Relaxed structures from a DFT study of an O vacancy in amorphous InGaZnO4 (cooled at 270 K/ps)

They can include metastable forms and reference structures, such as a clean host or a free molecule. Learned potentials proposed many of the starting structures, and made any amorphous part.

A periodic cell (Ga24In24O95Zn24, charge +2), relaxed in r2SCAN:
167
Lattice="13.0094 0 0 0 13.0094 0 0 0 13.0094" pbc="T T T"
Ga 8.776 5.745 0.047
O 6.724 10.357 0.014
In 0.647 12.004 0.048
O 7.268 2.28 0.077
Ga 8.38 11.281 0.284
O 3.246 2.343 0.49
O 11.808 3.635 0.476
O 7.271 4.89 0.522
O 3.34 5.759 0.568
In 5.406 5.847 0.712
O 12.772 9.995 0.72
In 7.326 8.505 0.839
O 11.714 12.511 1.023
O 8.58 12.897 1.139
Zn 10.734 7.39 1.151
O 4.427 12.681 1.363
Zn 5.682 11.14 1.473
O 9.758 5.691 1.697
In 10.95 10.6 1.733
Ga 10.781 4.07 1.851
O 0.875 6.853 1.882
Zn 0.432 8.719 1.945
O 8.606 10.055 1.879
O 1.472 12.241 1.895
In 7.156 3.321 2.02
O 6.601 7.105 2.104
O 5.002 4.086 2.153
O 4.595 9.658 2.209
Zn 2.688 6.182 2.327
O 9.404 2.926 2.394
In 3.038 2.99 2.421
O 11.243 8.583 2.513
In 2.956 10.985 2.473
O 1.084 1.904 2.578
In 12.74 0.182 2.794
Zn 7.901 0.229 2.878
Zn 8.227 6.268 3.007
O 6.626 1.669 3.12
O 6.529 11.829 3.108
O 1.615 9.58 3.181
In 5.056 0.417 3.349
O 11.992 4.382 3.292
O 1.91 4.514 3.382
Zn 0.339 6.094 3.595
O 4.152 6.775 3.57
Ga 4.941 8.491 3.633
Zn 7.618 10.262 3.601
O 11.26 11.551 3.621
Ga 0.305 3.118 3.663
O 7.323 4.702 3.689
Zn 5.387 5.108 3.786
O 11.734 1.764 4.042
Ga 9.922 2.196 4.019
O 3.667 12.067 4.147
O 3.599 1.86 4.155
O 9.1 0.596 4.338
O 9.114 7.476 4.341
Ga 10.861 8.129 4.28
O 6.617 8.74 4.397
Zn 2.275 0.452 4.739
O 11.814 6.591 4.708
Ga 2.045 8.925 4.811
Ga 9.98 12.091 4.847
O 0.494 12.785 4.793
Zn 10.976 4.913 4.987
O 1.493 7.2 4.984
O 3.888 9.18 5.068
O 8.671 10.82 5.171
O 9.648 3.514 5.323
O 11.964 9.162 5.286
O 1.004 2.723 5.379
Zn 3.25 6.293 5.396
O 4.589 4.665 5.492
Ga 7.684 7.685 5.515
Zn 7.788 4.202 5.553
In 12.653 11.027 5.645
In 3.078 3.284 5.694
Zn 12.429 1.081 5.831
O 1.537 10.206 6.069
In 3.838 11.162 6.089
O 7.263 6.064 6.188
Zn 12.839 7.583 6.276
O 11.137 12.417 6.278
O 2.127 5.033 6.609
O 2.853 12.926 6.552
Ga 7.694 10.598 6.723
O 5.86 10.716 6.743
O 11.651 4.622 6.825
O 6.745 3.425 7.021
O 4.31 6.95 7.077
O 7.655 8.711 7.099
In 0.497 3.789 7.173
Zn 10.417 2.99 7.251
In 5.692 5.218 7.356
O 11.221 7.656 7.427
O 12.292 2.064 7.485
In 5.058 8.854 7.462
O 2.709 2.406 7.723
O 9.446 1.469 7.861
O 1.119 7.879 7.855
O 3.446 10.072 7.874
Ga 1.622 9.667 7.972
Zn 10.128 12.697 7.954
O 12.755 10.462 8.106
O 8.678 11.365 8.068
Ga 2.509 0.579 8.168
In 10.682 5.872 8.192
In 2.515 6.38 8.282
In 7.711 2.339 8.474
O 9.329 4.275 8.499
Zn 11.759 8.859 8.748
O 4.186 4.857 8.923
O 1.312 4.551 9.037
In 7.761 7.942 9.076
O 0.968 0.22 9.221
O 6.811 0.609 9.187
Ga 2.938 3.537 9.161
Zn 12.156 1.413 9.292
O 6.869 5.912 9.311
O 5.706 8.344 9.404
O 3.657 12.95 9.428
Ga 12.993 11.606 9.56
O 11.302 12.662 9.589
O 9.386 6.832 9.65
In 7.722 11.727 9.844
O 11.961 5.807 9.898
O 1.671 10.149 9.85
Ga 8.398 4.931 9.978
Ga 5.3 0.259 10.121
O 3.187 7.153 10.135
O 7.391 3.333 10.342
O 12.27 2.916 10.515
Ga 0.125 4.54 10.489
In 5.121 6.332 10.464
O 7.952 9.576 10.472
Zn 3.161 11.37 10.512
O 5.753 11.502 10.499
O 11.2 8.62 10.605
O 2.673 2.685 10.722
Ga 2.453 8.667 10.934
Zn 1.566 1.136 11.018
Ga 10.817 6.67 11.054
In 5.74 9.506 11.218
O 12.65 11.195 11.338
O 9.515 5.178 11.515
Zn 9.542 9.157 11.476
O 5.146 1.341 11.631
O 3.733 9.819 11.571
O 8.512 12.469 11.632
Ga 6.212 2.978 11.72
O 5.063 4.483 11.791
In 10.93 12.454 11.786
Zn 12.57 9.197 11.931
O 1.11 4.881 11.97
O 1.155 8.147 12.038
O 2.557 12.694 12.029
O 12.975 0.87 12.078
O 10.236 1.421 12.084
O 5.92 7.471 12.206
Ga 11.838 2.349 12.262
In 2.989 4.079 12.32
Ga 8.561 1.072 12.714
O 11.715 6.884 12.652
O 10.048 10.618 12.693
Ga 3.86 0.701 12.919
Zn 0.663 6.485 12.927
O 9.003 7.656 12.911

A periodic cell (Ga24In24O95Zn24, charge +2), relaxed in HSE06:
167
Lattice="13.0094 0 0 0 13.0094 0 0 0 13.0094" pbc="T T T"
Ga 8.77 5.744 0.048
O 6.731 10.345 0.029
O 7.285 2.293 0.054
In 0.647 12.018 0.05
Ga 8.381 11.282 0.299
O 3.247 2.354 0.496
O 11.802 3.611 0.486
O 7.271 4.89 0.536
O 3.372 5.749 0.558
In 5.423 5.855 0.695
O 12.781 10.004 0.709
In 7.356 8.517 0.861
O 11.731 12.513 1.044
Zn 10.735 7.382 1.149
O 8.566 12.902 1.134
O 4.427 12.7 1.365
Zn 5.649 11.136 1.466
O 9.757 5.684 1.69
In 10.977 10.605 1.731
Ga 10.782 4.068 1.854
O 0.89 6.865 1.877
Zn 0.46 8.729 1.926
O 8.602 10.061 1.886
O 1.475 12.234 1.89
In 7.144 3.323 2.015
O 6.609 7.107 2.076
O 4.998 4.087 2.153
O 4.556 9.674 2.229
Zn 2.701 6.178 2.307
O 9.405 2.935 2.402
In 3.052 2.994 2.425
O 11.232 8.593 2.502
In 2.931 10.987 2.515
O 1.094 1.912 2.578
In 12.761 0.212 2.782
Zn 7.889 0.238 2.876
Zn 8.215 6.256 3.001
O 6.608 1.67 3.097
O 6.516 11.834 3.095
O 1.568 9.614 3.217
In 5.05 0.418 3.335
O 11.998 4.377 3.293
O 1.91 4.511 3.354
Zn 0.337 6.114 3.585
O 4.151 6.785 3.573
Ga 4.918 8.504 3.647
Zn 7.6 10.275 3.612
O 11.259 11.543 3.626
Ga 0.333 3.136 3.656
O 7.316 4.69 3.682
Zn 5.38 5.105 3.787
O 11.74 1.765 4.033
Ga 9.931 2.199 4.013
O 3.604 1.867 4.157
O 3.678 12.074 4.157
O 9.111 0.597 4.319
O 9.097 7.474 4.333
Ga 10.841 8.127 4.262
O 6.603 8.736 4.39
O 11.805 6.602 4.69
Zn 2.288 0.453 4.761
Ga 2.022 8.93 4.831
Ga 9.972 12.093 4.846
O 0.499 12.793 4.772
Zn 10.994 4.911 4.989
O 1.489 7.202 4.978
O 3.857 9.203 5.059
O 8.646 10.848 5.179
O 9.653 3.513 5.319
O 11.894 9.17 5.304
O 1.021 2.738 5.376
Zn 3.241 6.288 5.393
O 4.579 4.656 5.495
Ga 7.675 7.689 5.514
In 12.638 11.022 5.538
Zn 7.788 4.204 5.551
In 3.091 3.27 5.715
Zn 12.418 1.076 5.819
O 1.472 10.192 6.08
In 3.859 11.159 6.089
O 7.229 6.068 6.165
Zn 12.819 7.601 6.276
O 11.143 12.403 6.265
O 2.135 5.018 6.618
O 2.871 12.908 6.563
Ga 7.697 10.579 6.739
O 11.661 4.643 6.827
O 5.857 10.666 6.755
O 6.748 3.432 7.03
O 4.307 6.955 7.079
O 7.717 8.701 7.099
In 0.49 3.8 7.155
Zn 10.396 3.006 7.25
In 5.686 5.218 7.346
O 12.282 2.081 7.468
O 11.234 7.649 7.457
In 5.015 8.852 7.51
O 2.75 2.386 7.725
O 1.142 7.867 7.837
O 3.415 10.076 7.84
O 9.427 1.479 7.863
Zn 10.116 12.705 7.939
Ga 1.592 9.665 7.989
O 8.657 11.38 8.079
Ga 2.53 0.564 8.177
In 10.703 5.874 8.212
O 12.756 10.45 8.173
In 2.521 6.375 8.277
In 7.682 2.315 8.465
O 9.344 4.3 8.491
Zn 11.738 8.867 8.771
O 4.188 4.853 8.908
O 1.307 4.532 9.022
Ga 2.94 3.536 9.149
In 7.771 7.942 9.073
O 0.973 0.229 9.216
O 6.795 0.598 9.193
Zn 12.152 1.437 9.277
O 6.871 5.92 9.305
O 5.728 8.352 9.403
O 3.656 12.926 9.446
O 9.392 6.843 9.648
Ga 12.957 11.65 9.557
O 11.291 12.687 9.592
O 11.96 5.79 9.916
O 1.71 10.095 9.871
In 7.72 11.724 9.857
Ga 8.394 4.929 9.96
Ga 5.295 0.238 10.137
O 3.211 7.139 10.121
O 7.387 3.33 10.315
O 12.283 2.912 10.529
Ga 0.14 4.531 10.49
In 5.133 6.321 10.459
O 7.961 9.572 10.47
Zn 3.148 11.346 10.544
O 5.769 11.489 10.515
O 11.2 8.612 10.634
O 2.677 2.696 10.716
Ga 2.48 8.643 10.941
Zn 1.574 1.138 11.02
Ga 10.815 6.66 11.061
In 5.758 9.491 11.227
O 12.657 11.219 11.334
O 9.488 5.192 11.506
Zn 9.544 9.162 11.489
O 5.146 1.335 11.634
O 3.763 9.792 11.585
O 8.517 12.464 11.632
Ga 6.217 2.97 11.7
O 5.072 4.473 11.775
In 10.931 12.452 11.793
Zn 12.607 9.21 11.91
O 1.135 4.879 11.959
O 1.174 8.141 12.042
O 2.558 12.699 12.042
O 12.983 0.87 12.088
O 10.245 1.401 12.096
O 5.926 7.451 12.182
Ga 11.841 2.339 12.267
In 3.006 4.076 12.318
Ga 8.562 1.067 12.709
O 11.71 6.852 12.656
O 10.052 10.634 12.709
Ga 3.858 0.712 12.926
Zn 0.659 6.48 12.917
O 8.999 7.655 12.919

A periodic cell (Ga24In24O95Zn24, charge +2), relaxed in r2SCAN:
167
Lattice="13.0094 0 0 0 13.0094 0 0 0 13.0094" pbc="T T T"
O 6.749 10.358 0.035
O 7.297 2.284 0.103
Ga 8.815 5.752 0.065
In 0.725 12.014 0.055
Ga 8.408 11.293 0.29
O 3.322 2.375 0.536
O 11.836 3.618 0.488
O 7.314 4.895 0.546
O 3.379 5.76 0.593
In 5.446 5.844 0.737
O 12.812 9.997 0.742
In 7.375 8.513 0.88
O 11.771 12.517 1.028
Zn 10.777 7.395 1.169
O 8.624 12.902 1.159
O 4.46 12.679 1.414
Zn 5.728 11.15 1.508
O 9.803 5.693 1.713
In 10.994 10.611 1.738
Ga 10.82 4.066 1.868
O 0.91 6.854 1.9
O 8.638 10.062 1.89
O 1.485 12.215 1.946
In 7.198 3.329 2.046
Zn 0.484 8.728 1.961
O 6.645 7.106 2.132
O 5.052 4.108 2.19
O 4.644 9.665 2.247
Zn 2.728 6.197 2.348
O 9.442 2.93 2.423
In 3.09 3.008 2.459
O 11.277 8.592 2.528
In 3.004 11 2.495
O 1.141 1.884 2.624
In 12.77 0.167 2.821
Zn 7.946 0.241 2.893
Zn 8.278 6.269 3.027
O 6.669 1.677 3.147
O 6.576 11.837 3.14
O 1.701 9.554 3.193
O 12.034 4.373 3.31
In 5.102 0.424 3.385
O 1.948 4.519 3.41
Zn 0.378 6.081 3.606
O 4.193 6.788 3.597
Zn 7.663 10.268 3.62
O 11.283 11.559 3.627
Ga 0.343 3.103 3.689
O 7.375 4.709 3.719
Ga 4.983 8.498 3.668
Zn 5.441 5.125 3.819
Ga 9.961 2.196 4.045
O 11.773 1.759 4.066
O 3.645 1.865 4.187
O 3.707 12.072 4.177
Ga 10.909 8.136 4.294
O 9.134 0.6 4.365
O 9.16 7.486 4.361
O 6.661 8.746 4.423
Zn 2.298 0.461 4.743
O 11.851 6.588 4.72
Ga 2.095 8.911 4.832
O 0.523 12.769 4.831
Ga 10.016 12.094 4.864
Zn 11.019 4.907 5.009
O 1.538 7.189 4.987
O 3.941 9.175 5.138
O 8.71 10.818 5.192
O 12.038 9.16 5.288
O 1.044 2.711 5.405
O 9.693 3.512 5.353
Zn 3.282 6.281 5.412
O 4.63 4.668 5.516
Ga 7.731 7.686 5.534
Zn 7.836 4.201 5.582
In 3.12 3.281 5.72
In 12.693 11.024 5.713
Zn 12.458 1.074 5.859
O 1.61 10.198 6.101
In 3.872 11.176 6.112
O 7.307 6.069 6.217
Zn 12.87 7.558 6.282
O 11.164 12.414 6.301
O 2.16 5.021 6.623
O 2.871 12.924 6.563
Ga 7.724 10.603 6.739
O 11.695 4.625 6.848
O 5.884 10.725 6.769
O 6.787 3.423 7.043
O 4.341 6.949 7.096
O 7.676 8.716 7.116
In 0.532 3.775 7.197
Zn 10.45 2.984 7.289
In 5.735 5.214 7.378
O 11.246 7.662 7.431
O 12.318 2.057 7.512
In 5.103 8.845 7.453
O 2.74 2.41 7.744
O 1.17 7.84 7.819
O 9.466 1.462 7.882
Ga 1.622 9.623 7.965
O 3.496 10.112 7.98
Zn 10.168 12.697 7.986
O 12.764 10.46 8.09
O 8.707 11.368 8.084
Ga 2.528 0.591 8.174
In 10.721 5.873 8.209
In 2.556 6.352 8.298
In 7.732 2.326 8.501
O 9.369 4.276 8.521
Zn 11.735 8.88 8.755
O 4.227 4.84 8.938
O 1.349 4.542 9.057
In 7.792 7.931 9.089
O 0.999 0.205 9.219
O 6.819 0.612 9.233
Ga 2.974 3.527 9.193
Zn 12.21 1.396 9.326
O 6.905 5.902 9.336
O 5.737 8.329 9.403
O 3.695 12.935 9.404
Ga 0.044 11.576 9.579
O 11.348 12.64 9.606
O 9.425 6.839 9.662
O 1.656 10.081 9.815
In 7.736 11.729 9.849
O 12.006 5.828 9.911
Zn 3.492 11.049 9.915
Ga 8.433 4.919 10
Ga 5.307 0.252 10.174
O 3.199 7.114 10.159
O 7.422 3.327 10.367
O 5.735 11.445 10.402
O 12.262 2.942 10.508
Ga 0.154 4.543 10.505
In 5.149 6.32 10.481
O 7.981 9.571 10.489
O 11.231 8.633 10.62
O 2.701 2.671 10.748
Ga 2.466 8.641 10.949
Zn 1.631 1.076 11.028
Ga 10.851 6.68 11.066
In 5.808 9.469 11.249
O 3.789 9.802 11.421
O 12.709 11.179 11.356
O 9.551 5.186 11.53
Zn 9.576 9.17 11.496
O 5.173 1.324 11.675
Ga 6.237 2.969 11.744
O 8.469 12.465 11.657
O 5.094 4.478 11.811
In 11.008 12.466 11.81
O 12.959 0.862 12.03
O 1.139 4.88 11.987
Zn 12.609 9.202 11.952
O 10.243 1.414 12.076
O 1.195 8.151 12.088
O 2.557 12.751 12.125
Ga 11.844 2.354 12.25
O 5.96 7.456 12.223
In 3.018 4.077 12.344
Ga 8.576 1.066 12.722
O 11.749 6.894 12.663
O 10.081 10.642 12.699
O 9.039 7.664 12.931
Ga 3.868 0.702 12.972
Zn 0.692 6.479 12.951

A periodic cell (Ga24In24O95Zn24, charge +2), relaxed in HSE06:
167
Lattice="13.0094 0 0 0 13.0094 0 0 0 13.0094" pbc="T T T"
O 6.755 10.341 0.049
O 7.307 2.296 0.083
Ga 8.807 5.758 0.062
In 0.729 12.03 0.065
Ga 8.406 11.303 0.293
O 11.817 3.599 0.492
O 3.314 2.39 0.55
O 7.315 4.894 0.553
O 3.412 5.756 0.58
In 5.465 5.855 0.716
O 12.816 10.005 0.73
In 7.418 8.535 0.913
O 11.791 12.519 1.042
Zn 10.781 7.388 1.163
O 8.615 12.91 1.154
O 4.456 12.697 1.423
Zn 5.706 11.151 1.502
O 9.802 5.688 1.702
In 11.013 10.618 1.734
Ga 10.816 4.063 1.871
O 0.922 6.862 1.891
Zn 0.516 8.738 1.935
O 8.64 10.08 1.896
In 7.182 3.331 2.039
O 1.478 12.193 1.956
O 6.664 7.106 2.097
O 5.05 4.109 2.187
Zn 2.741 6.195 2.325
O 4.621 9.683 2.269
O 9.441 2.939 2.434
In 3.098 3.008 2.471
O 11.26 8.605 2.515
In 2.993 11.004 2.532
O 1.151 1.87 2.643
In 12.782 0.165 2.834
Zn 7.938 0.254 2.891
Zn 8.273 6.257 3.021
O 6.65 1.68 3.126
O 6.568 11.847 3.13
O 1.694 9.558 3.207
O 12.038 4.36 3.31
In 5.099 0.424 3.381
O 1.943 4.514 3.379
Zn 0.381 6.088 3.591
O 4.196 6.798 3.596
Zn 7.649 10.285 3.634
O 11.279 11.564 3.621
Ga 0.358 3.104 3.686
O 7.368 4.699 3.711
Ga 4.965 8.512 3.683
Zn 5.435 5.123 3.816
Ga 9.969 2.2 4.045
O 11.777 1.755 4.065
O 3.649 1.869 4.195
O 3.719 12.077 4.191
Ga 10.901 8.14 4.276
O 9.143 0.602 4.354
O 9.153 7.484 4.358
O 6.654 8.741 4.412
O 11.848 6.6 4.693
Zn 2.304 0.456 4.765
Ga 2.081 8.911 4.843
O 0.52 12.764 4.844
Ga 10.015 12.095 4.859
Zn 11.039 4.908 5.01
O 1.538 7.188 4.982
O 3.921 9.188 5.14
O 8.694 10.841 5.202
O 11.999 9.174 5.292
O 1.057 2.726 5.408
O 9.699 3.512 5.352
Zn 3.278 6.272 5.407
O 4.62 4.656 5.516
Ga 7.727 7.689 5.531
Zn 7.837 4.203 5.578
In 3.13 3.267 5.744
In 12.684 11.02 5.705
Zn 12.446 1.073 5.857
O 1.578 10.185 6.111
In 3.887 11.168 6.117
O 7.276 6.072 6.191
Zn 12.859 7.567 6.273
O 11.157 12.403 6.3
O 2.169 5.006 6.633
O 2.889 12.906 6.578
O 11.706 4.656 6.848
Ga 7.729 10.587 6.752
O 5.885 10.681 6.77
O 6.789 3.428 7.05
O 4.343 6.949 7.096
O 7.723 8.707 7.116
In 0.522 3.79 7.181
Zn 10.424 3.006 7.295
In 5.73 5.213 7.365
O 12.301 2.082 7.499
O 11.266 7.664 7.451
In 5.078 8.838 7.481
O 2.785 2.391 7.748
O 1.193 7.828 7.8
O 9.443 1.477 7.899
Ga 1.614 9.612 7.975
O 3.486 10.111 7.965
Zn 10.144 12.708 7.983
O 12.773 10.467 8.12
O 8.68 11.382 8.1
Ga 2.548 0.579 8.184
In 10.741 5.887 8.226
In 2.563 6.344 8.29
In 7.691 2.294 8.493
O 9.387 4.313 8.51
Zn 11.732 8.889 8.771
O 4.231 4.835 8.921
O 1.343 4.522 9.043
In 7.797 7.931 9.089
O 1 0.221 9.213
O 6.788 0.596 9.237
Ga 2.975 3.527 9.185
Zn 12.202 1.418 9.314
O 6.911 5.907 9.327
O 5.754 8.332 9.395
O 3.686 12.909 9.426
Ga 0.015 11.619 9.57
O 11.34 12.659 9.609
O 9.438 6.867 9.655
O 1.678 10.022 9.824
O 12.007 5.819 9.926
Zn 3.492 11.012 9.919
In 7.718 11.721 9.864
Ga 8.427 4.912 9.98
O 3.215 7.093 10.143
Ga 5.293 0.229 10.197
O 7.417 3.318 10.34
O 5.734 11.429 10.421
O 12.268 2.943 10.52
Ga 0.165 4.538 10.505
In 5.158 6.307 10.471
O 7.981 9.567 10.49
O 11.238 8.638 10.638
O 2.703 2.685 10.745
Ga 2.485 8.61 10.948
Zn 1.63 1.085 11.036
Ga 10.847 6.678 11.065
In 5.823 9.444 11.259
O 12.729 11.203 11.348
O 3.813 9.765 11.421
O 9.52 5.207 11.514
Zn 9.581 9.183 11.499
O 5.167 1.32 11.683
Ga 6.24 2.962 11.727
O 8.436 12.463 11.661
O 5.099 4.465 11.792
In 11.033 12.471 11.826
Zn 12.646 9.219 11.93
O 12.951 0.862 12.034
O 1.16 4.876 11.977
O 10.243 1.391 12.078
O 1.214 8.147 12.096
Ga 11.834 2.348 12.249
O 5.957 7.429 12.189
O 2.545 12.774 12.155
In 3.033 4.078 12.345
Ga 8.569 1.059 12.714
O 11.742 6.867 12.66
O 10.083 10.67 12.702
Zn 0.684 6.473 12.939
O 9.037 7.669 12.935
Ga 3.863 0.719 12.989

A periodic cell (Ga24In24O95Zn24, charge +2), relaxed in r2SCAN:
167
Lattice="13.0094 0 0 0 13.0094 0 0 0 13.0094" pbc="T T T"
In 0.748 12.146 0.023
O 6.914 10.163 0.088
O 7.333 2.528 0.151
Ga 8.248 11.445 0.313
O 3.33 2.514 0.485
O 3.286 6.097 0.529
Zn 3.09 8.159 0.461
O 11.778 3.675 0.552
O 12.848 10.052 0.746
In 5.355 5.908 0.819
O 11.748 12.563 0.986
Zn 10.7 7.303 1.122
O 8.451 0.042 1.21
O 7.307 6.634 1.411
In 7.66 8.774 1.442
O 4.246 12.831 1.497
In 10.954 10.654 1.652
Ga 10.798 4.174 1.946
O 0.866 6.89 1.908
O 1.451 12.369 1.924
O 5.481 4.205 1.983
O 9.982 5.792 2.031
O 3.706 9.222 1.958
O 8.819 10.436 2.045
Zn 0.347 8.779 2.099
In 7.337 3.274 2.193
In 2.98 11.125 2.338
O 0.748 2.025 2.434
In 2.702 2.664 2.377
O 9.466 2.942 2.489
Zn 2.691 6.117 2.54
O 11.266 8.606 2.491
In 12.711 0.176 2.786
O 4.601 6.684 2.935
Zn 7.852 0.162 3.024
Zn 8.442 6.204 3.099
O 6.58 8.904 3.199
In 5.086 0.405 3.33
O 6.667 1.711 3.276
Ga 4.829 8.486 3.284
O 2.254 4.389 3.437
O 1.279 9.876 3.432
O 12.011 4.437 3.473
Zn 0.215 6.122 3.59
O 11.42 11.524 3.577
Ga 0.044 2.977 3.812
Zn 5.516 5.079 3.775
Zn 7.546 10.462 3.797
O 6.509 12.013 3.813
O 7.461 4.767 3.913
O 11.721 1.628 4.117
O 3.512 1.75 4.109
Ga 9.931 2.074 4.064
O 3.7 11.915 4.118
O 9.02 7.694 4.318
Ga 10.817 8.202 4.256
O 9.207 0.441 4.367
O 1.944 7.087 4.419
Ga 2.188 8.885 4.699
O 11.868 6.721 4.838
O 0.598 12.793 4.786
Zn 2.416 0.254 4.878
O 4.052 9.058 4.881
Ga 10.129 11.957 4.87
In 12.93 10.845 5.091
O 8.889 10.642 5.195
Zn 10.871 5.076 5.258
O 0.953 2.646 5.381
O 9.794 3.294 5.416
In 2.967 3.371 5.438
O 4.58 4.707 5.423
O 11.727 9.246 5.449
Zn 3.23 6.224 5.521
Zn 8.068 4.192 5.694
In 4.307 11.055 5.928
Zn 12.453 0.878 5.959
Ga 8.289 7.28 5.996
O 1.577 9.969 6.07
O 6.501 6.908 6.291
O 11.268 12.283 6.288
O 9.233 5.761 6.387
Zn 12.554 7.703 6.475
O 2.006 4.971 6.568
O 6.199 10.272 6.556
O 3.141 12.71 6.581
Ga 8.037 10.365 6.795
O 6.905 3.483 7.042
O 11.689 4.595 7.013
In 0.494 3.626 7.235
O 4.027 6.828 7.204
Zn 10.456 2.954 7.254
In 5.679 5.172 7.291
In 5.279 8.475 7.266
O 8.357 8.601 7.32
O 12.264 1.953 7.547
O 2.706 2.357 7.63
O 1.082 7.814 7.75
O 3.718 9.947 7.652
O 11.11 7.689 7.764
Ga 1.747 9.567 7.909
Zn 10.231 12.611 7.897
Ga 2.643 0.53 8.094
O 8.741 11.407 8.112
O 9.63 1.449 8.211
In 10.491 5.803 8.273
In 2.331 6.246 8.315
O 0.026 10.457 8.34
In 7.741 2.268 8.527
Zn 11.816 9.054 8.785
O 9.373 4.098 8.869
O 4.32 4.669 8.898
Ga 3.01 3.421 9.108
O 1.335 4.43 9.075
O 1.126 0.257 9.158
O 6.78 0.51 9.174
O 6.957 5.851 9.204
In 7.853 7.866 9.208
Zn 11.47 1.652 9.345
O 3.805 12.896 9.338
O 5.749 8.271 9.398
Zn 3.905 10.913 9.394
Ga 0.011 11.847 9.53
O 11.305 12.691 9.642
O 2.274 9.835 9.742
O 12.04 5.885 9.884
In 7.712 11.706 9.859
O 9.413 6.746 10.096
Ga 5.325 0.217 10.247
Ga 8.236 4.758 10.167
O 3.138 6.787 10.196
O 7.108 3.201 10.279
In 5.179 6.206 10.339
O 8.024 9.604 10.447
O 5.621 11.296 10.386
Ga 0.096 4.538 10.494
O 12.069 3.03 10.558
O 2.751 2.692 10.735
O 11.34 8.849 10.686
Ga 2.674 8.448 10.85
Zn 1.578 1.133 10.922
Ga 11.078 6.988 10.965
O 12.881 11.26 11.299
In 5.975 9.374 11.388
Zn 9.606 9.353 11.542
O 5.197 1.285 11.747
O 8.101 12.594 11.71
Ga 6.145 2.967 11.81
In 11.081 12.545 11.843
O 5.085 4.537 11.934
O 12.919 0.959 12.019
O 1.076 4.879 11.999
O 8.405 4.955 11.975
O 6.287 7.142 12.012
O 4.042 8.972 11.96
Zn 12.82 9.319 11.963
O 10.167 1.436 12.06
O 2.525 12.87 12.102
O 1.43 8.181 12.217
Ga 11.764 2.416 12.316
In 2.991 4.194 12.264
Ga 8.015 6.542 12.622
O 11.788 6.958 12.63
O 9.996 10.894 12.643
Ga 8.48 1.156 12.742
Ga 3.833 0.761 12.989
Zn 0.625 6.451 13.003
O 9.12 8.008 12.964
